Relaxed structures: Cmcm BaPd(010) on I4/mmm TiAl3(101)

6 cells of BaPd(010) on 7 of TiAl3(101), with [001] along [10-1]; the film is strained by +1.5% and +1.3% in the plane and −1.8% along its normal. The learned potential PET-MAD placed the film on the substrate, for up to three pairs of terminations. DFT then relaxed up to 6 Å on each side of the interface, with the rest of the substrate held and the rest of the film rigid, and the same atoms of each slab alone.

The interface (84 Al, 24 Ba, 24 Pd and 28 Ti atoms), relaxed in r2SCAN+rVV10:
160
Lattice="0 9.3611 0 -13.3547 4.6806 0 0 0 38.4" pbc="T T F"
Al -0.001 0.334 7.212
Al -9.54 5.015 7.212
Al -5.724 5.015 7.212
Al -1.909 5.015 7.212
Al -11.448 9.695 7.212
Al -7.632 9.695 7.212
Al -3.817 9.695 7.212
Ti -7.633 3.157 8.001
Ti -3.817 3.157 8.001
Ti -0.002 3.157 8.001
Ti -9.541 7.838 8.001
Ti -5.725 7.838 8.001
Ti -1.91 7.838 8.001
Ti -11.449 12.518 8.001
Al -1.907 1.221 8.823
Al -11.447 5.902 8.823
Al -7.631 5.902 8.823
Al -3.815 5.902 8.823
Al 0 5.902 8.823
Al -9.539 10.582 8.823
Al -5.723 10.582 8.823
Al -9.539 3.916 9.757
Al -5.723 3.916 9.757
Al -1.908 3.916 9.757
Al -11.447 8.596 9.757
Al -7.631 8.596 9.757
Al -3.816 8.596 9.757
Al 0 8.596 9.757
Al -3.818 1.968 10.596
Al -0.003 1.968 10.596
Al -9.541 6.649 10.596
Al -5.726 6.649 10.596
Al -1.91 6.649 10.596
Al -11.449 11.329 10.596
Al -7.634 11.329 10.596
Ti -11.447 4.698 11.476
Ti -7.631 4.698 11.476
Ti -3.816 4.698 11.476
Ti 0 4.698 11.476
Ti -9.539 9.378 11.476
Ti -5.724 9.378 11.476
Ti -1.908 9.378 11.476
Al -5.723 2.744 12.333
Al -1.908 2.744 12.333
Al -11.447 7.424 12.333
Al -7.631 7.424 12.333
Al -3.816 7.424 12.333
Al 0 7.424 12.333
Al -9.539 12.105 12.333
Al 0 0.792 13.204
Al -9.539 5.473 13.204
Al -5.723 5.473 13.204
Al -1.908 5.473 13.204
Al -11.447 10.153 13.204
Al -7.631 10.153 13.204
Al -3.816 10.153 13.204
Al -7.631 3.522 14.075
Al -3.816 3.521 14.075
Al 0 3.522 14.075
Al -9.539 8.202 14.075
Al -5.723 8.202 14.075
Al -1.908 8.202 14.075
Al -11.447 12.883 14.075
Ti -1.921 1.571 14.939
Ti -11.436 6.26 14.941
Ti -0.011 6.259 14.941
Ti -9.527 10.932 14.938
Ti -7.618 6.253 14.966
Ti -3.829 6.253 14.967
Ti -5.723 10.927 14.959
Al -9.514 4.298 15.815
Al -1.935 4.298 15.816
Al -11.442 8.993 15.804
Al -7.622 8.982 15.839
Al -3.826 8.982 15.839
Al -0.006 8.993 15.803
Al -5.724 4.3 15.854
Al -0.013 2.386 16.636
Al -11.433 11.747 16.636
Al -3.825 2.369 16.699
Al -9.52 7.045 16.695
Al -1.927 7.045 16.695
Al -7.623 11.73 16.699
Al -5.724 7.048 16.751
Al -11.413 5.093 17.49
Al -0.035 5.093 17.491
Al -7.626 5.104 17.593
Al -3.822 5.104 17.594
Al -9.553 9.739 17.552
Al -5.725 9.736 17.597
Al -1.895 9.738 17.552
Ti -1.906 3.118 18.45
Ti -11.45 7.815 18.381
Ti -13.35 12.495 18.38
Ti -5.723 3.094 18.53
Ti -7.669 7.837 18.522
Ti -3.779 7.836 18.523
Ti -9.543 12.479 18.45
Al -13.325 5.987 19.112
Al -11.478 10.666 19.112
Al -7.692 10.566 19.203
Al -3.757 10.564 19.202
Al -9.596 5.974 19.322
Al -1.849 5.976 19.324
Al -5.724 5.999 19.371
Al -11.534 4.237 19.992
Al -13.269 8.914 19.992
Al -7.668 4.273 20.105
Al -3.779 4.278 20.106
Al -9.795 9.028 20.324
Al -1.653 9.027 20.322
Al -5.725 9.147 20.338
Pd -9.694 4.525 21.508
Pd -1.754 4.525 21.509
Pd -5.724 4.503 21.554
Ba -12.314 6.725 22.305
Ba -7.829 7.016 22.286
Ba -3.614 7.02 22.285
Ba -12.481 11.403 22.308
Ba -3.499 1.914 22.405
Ba -7.948 11.274 22.408
Pd -10.145 9.096 22.869
Pd -1.298 9.101 22.866
Pd -5.723 9.18 22.948
Pd -10.16 6.932 24.726
Pd -1.282 6.929 24.721
Pd -1.227 1.925 24.755
Pd -5.721 6.945 24.792
Pd -10.218 11.283 24.759
Pd -5.723 11.35 24.819
Ba -3.514 4.467 25.25
Ba -7.933 4.467 25.253
Ba -12.274 4.423 25.45
Ba -12.524 9.1 25.453
Ba -7.986 9.115 25.598
Ba -3.454 9.116 25.597
Ba -5.724 2.095 28.026
Ba -1.272 2.095 28.026
Ba -10.175 6.775 28.026
Ba -5.724 6.775 28.026
Ba -1.272 6.775 28.026
Ba -10.175 11.456 28.026
Pd -12.397 4.438 28.867
Pd -7.945 4.438 28.867
Pd -3.494 4.438 28.867
Pd -12.397 9.119 28.867
Pd -7.945 9.119 28.867
Pd -3.494 9.119 28.867
Pd -3.499 2.1 30.293
Pd -12.402 6.78 30.293
Pd -7.95 6.78 30.293
Pd -3.499 6.78 30.293
Pd -12.402 11.461 30.293
Pd -7.95 11.461 30.293
Ba -10.173 4.438 31.294
Ba -5.721 4.438 31.294
Ba -1.27 4.438 31.294
Ba -10.173 9.118 31.294
Ba -5.721 9.118 31.294
Ba -1.27 9.118 31.294

The strained slab of Cmcm BaPd(010) alone (24 Ba and 24 Pd atoms), relaxed in r2SCAN+rVV10:
48
Lattice="0 9.3611 0 -13.3547 4.6806 0 0 0 22.4" pbc="T T F"
Ba -3.513 2.106 6.699
Ba -12.408 6.804 6.695
Ba -7.955 6.8 6.697
Ba -3.5 6.797 6.696
Ba -12.408 11.487 6.694
Ba -7.961 11.488 6.699
Pd -10.188 4.465 7.703
Pd -5.738 4.457 7.708
Pd -1.272 4.467 7.7
Pd -10.176 9.146 7.708
Pd -5.723 9.138 7.7
Pd -1.286 9.151 7.708
Pd -5.729 2.116 9.13
Pd -1.277 2.131 9.129
Pd -10.182 6.804 9.128
Pd -5.733 6.801 9.123
Pd -1.274 6.806 9.127
Pd -10.184 11.488 9.131
Ba -12.408 4.463 9.956
Ba -7.961 4.46 9.959
Ba -3.503 4.461 9.952
Ba -12.402 9.143 9.957
Ba -7.949 9.141 9.957
Ba -3.505 9.138 9.96
Ba -5.728 2.117 12.438
Ba -1.277 2.117 12.438
Ba -10.18 6.798 12.438
Ba -5.728 6.798 12.438
Ba -1.277 6.798 12.438
Ba -10.18 11.478 12.438
Pd -12.401 4.46 13.279
Pd -7.949 4.46 13.279
Pd -3.498 4.46 13.279
Pd -12.401 9.141 13.279
Pd -7.949 9.141 13.279
Pd -3.498 9.141 13.279
Pd -3.503 2.122 14.705
Pd -12.406 6.803 14.705
Pd -7.955 6.803 14.705
Pd -3.503 6.803 14.705
Pd -12.406 11.483 14.705
Pd -7.955 11.483 14.705
Ba -10.177 4.46 15.707
Ba -5.726 4.46 15.707
Ba -1.274 4.46 15.707
Ba -10.177 9.141 15.707
Ba -5.726 9.141 15.707
Ba -1.274 9.141 15.707

The interface (84 Al, 24 Ba, 24 Pd and 28 Ti atoms), relaxed in r2SCAN+rVV10:
160
Lattice="0 9.3611 0 -13.3547 4.6806 0 0 0 38.4" pbc="T T F"
Al -9.543 3.541 7.303
Al -5.727 3.541 7.303
Al -1.911 3.541 7.303
Al -11.45 8.221 7.303
Al -7.635 8.221 7.303
Al -3.819 8.221 7.303
Al -0.004 8.221 7.303
Al -3.819 1.861 8.046
Al -0.003 1.861 8.046
Al -9.542 6.541 8.046
Al -5.726 6.541 8.046
Al -1.911 6.541 8.046
Al -11.45 11.222 8.046
Al -7.634 11.222 8.046
Ti -11.449 4.689 8.882
Ti -7.633 4.689 8.882
Ti -3.818 4.689 8.882
Ti -0.002 4.689 8.882
Ti -9.541 9.369 8.882
Ti -5.726 9.369 8.882
Ti -1.91 9.369 8.882
Al -5.726 2.728 9.812
Al -1.91 2.728 9.812
Al -11.45 7.408 9.812
Al -7.634 7.408 9.812
Al -3.818 7.408 9.812
Al -0.003 7.408 9.812
Al -9.542 12.089 9.812
Al -0.002 0.776 10.652
Al -9.541 5.457 10.652
Al -5.725 5.457 10.652
Al -1.909 5.456 10.652
Al -11.448 10.137 10.652
Al -7.633 10.137 10.652
Al -3.817 10.137 10.652
Al -7.634 3.524 11.514
Al -3.818 3.524 11.514
Al -0.003 3.524 11.514
Al -9.542 8.204 11.514
Al -5.726 8.204 11.514
Al -1.91 8.204 11.514
Al -11.45 12.885 11.514
Ti -1.908 1.57 12.377
Ti -11.447 6.251 12.377
Ti -7.631 6.251 12.377
Ti -3.816 6.251 12.377
Ti 0 6.251 12.377
Ti -9.539 10.931 12.377
Ti -5.723 10.931 12.377
Al -9.539 4.299 13.248
Al -5.723 4.299 13.248
Al -1.908 4.299 13.248
Al -11.447 8.98 13.248
Al -7.631 8.98 13.248
Al -3.816 8.98 13.248
Al 0 8.98 13.248
Al -3.816 2.348 14.12
Al 0 2.348 14.12
Al -9.539 7.028 14.12
Al -5.723 7.028 14.12
Al -1.908 7.028 14.12
Al -11.447 11.709 14.12
Al -7.631 11.709 14.12
Al -11.432 5.09 14.976
Al -7.63 5.092 14.999
Al -3.829 5.09 14.975
Al 0.001 5.082 14.979
Al -9.538 9.758 14.981
Al -5.722 9.758 14.982
Al -1.906 9.762 14.979
Ti -1.911 3.131 15.843
Ti -13.35 12.492 15.843
Ti -5.733 3.136 15.854
Ti -11.446 7.81 15.878
Ti -7.631 7.806 15.898
Ti -3.816 7.81 15.879
Ti -9.528 12.496 15.855
Al -13.335 5.854 16.708
Al -1.932 5.854 16.707
Al -11.446 10.538 16.711
Al -7.633 10.533 16.712
Al -3.818 10.538 16.71
Al -9.542 5.867 16.774
Al -5.723 5.867 16.774
Al -0.019 3.883 17.6
Al -7.631 3.972 17.624
Al -3.817 3.952 17.555
Al -9.554 8.557 17.634
Al -5.707 8.556 17.635
Al -1.889 8.563 17.599
Al -11.445 13.313 17.555
Al -1.886 1.916 18.418
Al -0.025 6.597 18.419
Al -9.541 11.285 18.445
Al -5.723 11.283 18.442
Al -11.5 6.636 18.599
Al -3.765 6.636 18.6
Al -7.631 6.628 18.663
Ti -7.63 9.369 19.242
Ti -0.016 0.012 19.284
Ti -1.895 4.695 19.286
Ti -11.473 9.373 19.27
Ti -3.785 9.372 19.267
Ti -9.611 4.655 19.383
Ti -5.652 4.659 19.384
Al -3.737 2.798 20.005
Al -11.527 12.158 19.998
Al -7.624 2.822 20.069
Al -0.242 2.776 20.29
Al -1.664 7.455 20.29
Al -9.625 7.561 20.313
Al -5.633 7.563 20.316
Pd -9.628 12.441 21.549
Pd -5.63 3.092 21.564
Ba -11.838 5.488 22.265
Ba -3.422 5.491 22.266
Ba -7.633 5.68 22.287
Ba -7.625 9.897 22.301
Ba -12.339 10.074 22.273
Ba -2.921 10.069 22.276
Pd -0.972 3.111 22.742
Pd -0.934 7.79 22.744
Pd -9.913 7.911 22.846
Pd -5.349 7.904 22.854
Pd -0.857 0.835 24.548
Pd -1.046 5.514 24.542
Pd -9.887 10.157 24.577
Pd -5.368 10.153 24.58
Pd -9.818 5.748 24.73
Pd -5.444 5.741 24.73
Ba -7.628 3.202 25.182
Ba -3.277 3.177 25.333
Ba -11.983 12.537 25.338
Ba -12.148 7.876 25.412
Ba -3.111 7.875 25.416
Ba -7.632 7.923 25.497
Ba -0.954 0.854 27.919
Ba -9.857 5.534 27.919
Ba -5.405 5.534 27.919
Ba -0.954 5.534 27.919
Ba -9.857 10.215 27.919
Ba -5.405 10.215 27.919
Pd -7.626 3.197 28.759
Pd -3.175 3.197 28.759
Pd -12.078 7.878 28.759
Pd -7.626 7.878 28.759
Pd -3.175 7.878 28.759
Pd -12.078 12.558 28.759
Pd -12.083 5.539 30.185
Pd -7.632 5.539 30.185
Pd -3.18 5.539 30.185
Pd -12.083 10.22 30.185
Pd -7.632 10.22 30.185
Pd -3.18 10.22 30.185
Ba -5.402 3.197 31.187
Ba -0.951 3.197 31.187
Ba -9.854 7.878 31.187
Ba -5.402 7.878 31.187
Ba -0.951 7.878 31.187
Ba -9.854 12.558 31.187
